Relaxed structures from a DFT study of gaseous CaI2; name: calcium diiodide

They can include metastable forms and fragments. An ion may have rearranged or come apart. Learned potentials proposed many of the starting structures.

The neutral form of CaI2 (1 Ca and 2 I atoms, singlet), relaxed in ωB97X-D3(BJ):
3
pbc="F F F"
Ca 0 0 0
I -1.37 1.536 1.869
I 1.37 -1.536 -1.869

The cation of CaI2 (1 Ca and 2 I atoms, charge +1, doublet), relaxed in ωB97X-D3(BJ):
3
pbc="F F F"
Ca 1.391 -0.444 -0.46
I -1.233 0.085 -1.266
I -0.158 0.359 1.726

The anion of CaI2 (1 Ca and 2 I atoms, charge -1, doublet), relaxed in ωB97X-D3(BJ):
3
pbc="F F F"
Ca 0.343 -0.544 0.708
I -1.41 1.656 1.31
I 1.068 -1.112 -2.018
